Relaxed crystal structures

NaZr6C2 (P-3m1), relaxed in r2SCAN:
{"group": "P-3m1", "cell": {"a": 3.323, "c": 38.607}, "sites": [["Na", "2d", "2/3", "1/3", 0.0437], ["Zr", "2d", "1/3", "2/3", 0.1228], ["Zr", "2c", 0, 0, 0.1854], ["Zr", "2d", "1/3", "2/3", 0.2572], ["C", "2c", 0, 0, 0.29], ["Zr", "2d", "2/3", "1/3", 0.3226], ["Zr", "2c", 0, 0, 0.3975], ["C", "2d", "2/3", "1/3", 0.43], ["Zr", "2d", "1/3", "2/3", 0.4625]]}

CaZr6C2 (P-3m1), relaxed in r2SCAN:
{"group": "P-3m1", "cell": {"a": 3.346, "c": 38.293}, "sites": [["Ca", "2d", "2/3", "1/3", 0.0435], ["Zr", "2d", "1/3", "2/3", 0.1209], ["Zr", "2c", 0, 0, 0.1845], ["Zr", "2d", "1/3", "2/3", 0.2561], ["C", "2c", 0, 0, 0.2891], ["Zr", "2d", "2/3", "1/3", 0.3217], ["Zr", "2c", 0, 0, 0.3971], ["C", "2d", "2/3", "1/3", 0.4297], ["Zr", "2d", "1/3", "2/3", 0.4623]]}

NaZr6C2 (R-3m), relaxed in r2SCAN:
{"group": "R-3m", "cell": {"a": 3.324, "c": 115.161}, "sites": [["Na", "6c", 0, 0, 0.6811], ["Zr", "6c", 0, 0, 0.0416], ["C", "6c", 0, 0, 0.3855], ["Zr", "6c", 0, 0, 0.73], ["Zr", "6c", 0, 0, 0.4216], ["C", "6c", 0, 0, 0.7659], ["Zr", "6c", 0, 0, 0.1103], ["Zr", "6c", 0, 0, 0.8007], ["Zr", "6c", 0, 0, 0.1556]]}

Zr6Sn2C (P21/c), relaxed in r2SCAN:
{"group": "P2_1/c", "cell": {"a": 5.974, "b": 7.138, "c": 10.701, "beta": 122.23}, "sites": [["Zr", "4e", 0.1413, 0.0175, 0.2513], ["Zr", "4e", 0.1858, 0.7089, 0.038], ["Zr", "4e", 0.3648, 0.1682, 0.0314], ["Sn", "4e", 0.3228, 0.1037, 0.7432], ["C", "2a", 0, 0, 0]]}

Zr6Sn2C (Fm-3m), relaxed in r2SCAN:
{"group": "Fm-3m", "cell": {"a": 9.037}, "sites": [["Zr", "24e", 0.2535, 0, 0], ["Sn", "8c", 0.25, 0.25, 0.25], ["C", "4a", 0, 0, 0]]}
